Relaxed structures: Ge/Si0.78125Ge0.21875 on Ge(001)

Each layer is strained to the substrate's lattice, and an alloy is one quasirandom cell.

A superlattice of the two layers (Ge57Si39), relaxed in r2SCAN:
96
Lattice="7.9903 0 0 0 7.9903 0 0 0 32.9738" pbc="T T T"
Ge 4.001 0.003 0.671
Ge 7.984 0.005 0.689
Ge 4.002 3.991 0.674
Ge 7.984 3.989 0.679
Ge 2.002 -0.001 2.095
Ge 5.989 0.006 2.107
Ge 1.999 3.995 2.092
Ge 5.991 3.988 2.105
Ge 2 1.998 3.512
Ge 5.99 1.998 3.526
Ge 1.999 5.992 3.511
Ge 5.991 5.992 3.514
Ge 0.003 1.997 4.933
Ge 3.992 1.998 4.936
Ge 0.001 5.993 4.929
Ge 3.995 5.992 4.931
Ge 0.001 3.996 6.348
Ge 3.994 3.996 6.349
Ge 0.001 7.989 6.348
Ge 3.994 7.989 6.349
Ge 1.998 -0.001 7.767
Ge 5.993 0 7.765
Ge 1.998 3.996 7.766
Ge 5.993 3.995 7.764
Ge 1.999 1.998 9.183
Ge 5.992 1.998 9.183
Ge 1.999 5.992 9.183
Ge 5.992 5.992 9.183
Ge 0.001 2 10.598
Ge 3.995 1.998 10.602
Ge 0.001 5.99 10.597
Ge 3.995 5.993 10.601
Ge 0.001 -0.001 12.007
Ge 3.995 -0.001 12.02
Ge 0.002 3.996 12.018
Ge 3.994 3.996 12.019
Ge 1.991 0 13.431
Ge 1.998 3.995 13.439
Ge 5.993 3.998 13.433
Ge 6 7.988 13.426
Ge 5.999 1.995 14.838
Ge 5.999 5.996 14.85
Ge 1.992 1.994 14.853
Ge 1.992 5.996 14.852
Ge 4.004 1.971 16.252
Ge 7.983 2.001 16.277
Ge -0.001 5.99 16.284
Ge 3.997 6.02 16.259
Si 4.002 0.004 17.64
Si 7.984 0.003 17.634
Ge 4.001 3.992 17.648
Si 7.986 3.992 17.652
Si 1.993 0.025 18.927
Si 5.999 0 18.963
Si 1.974 3.972 18.97
Si 6.018 3.997 18.995
Si 1.99 1.984 20.28
Si 6.001 1.99 20.292
Ge 1.992 6.008 20.289
Si 5.999 6.001 20.302
Si 0.004 1.989 21.613
Si 3.992 1.968 21.587
Si 4.016 6.023 21.626
Si 7.97 6.002 21.643
Si 7.988 0.007 22.948
Si 0.022 3.99 22.928
Ge 3.971 3.983 22.934
Si 3.998 0.013 22.955
Si 1.988 0.023 24.262
Si 6.002 0.027 24.27
Si 1.966 3.974 24.289
Ge 6.023 3.969 24.297
Si 1.962 1.989 25.605
Si 6.026 1.963 25.63
Ge 1.988 6.002 25.631
Ge 6.001 6.03 25.657
Ge 3.993 1.966 26.939
Si 0 1.985 26.97
Si 0.005 6.003 27.021
Si 3.988 6.022 26.992
Si 0.003 0.01 28.321
Ge 3.998 4.009 28.323
Si 7.987 3.983 28.303
Si 3.991 7.977 28.331
Si 1.994 0.025 29.634
Si 5.995 0.001 29.642
Si 1.967 3.968 29.64
Si 6.023 3.992 29.659
Si 1.993 1.996 30.972
Si 5.997 1.994 30.968
Ge 1.987 5.993 30.974
Si 6.002 5.995 30.969
Si 3.997 2 32.277
Si 7.988 1.992 32.287
Si 4.022 5.99 32.295
Si 7.962 5.997 32.315
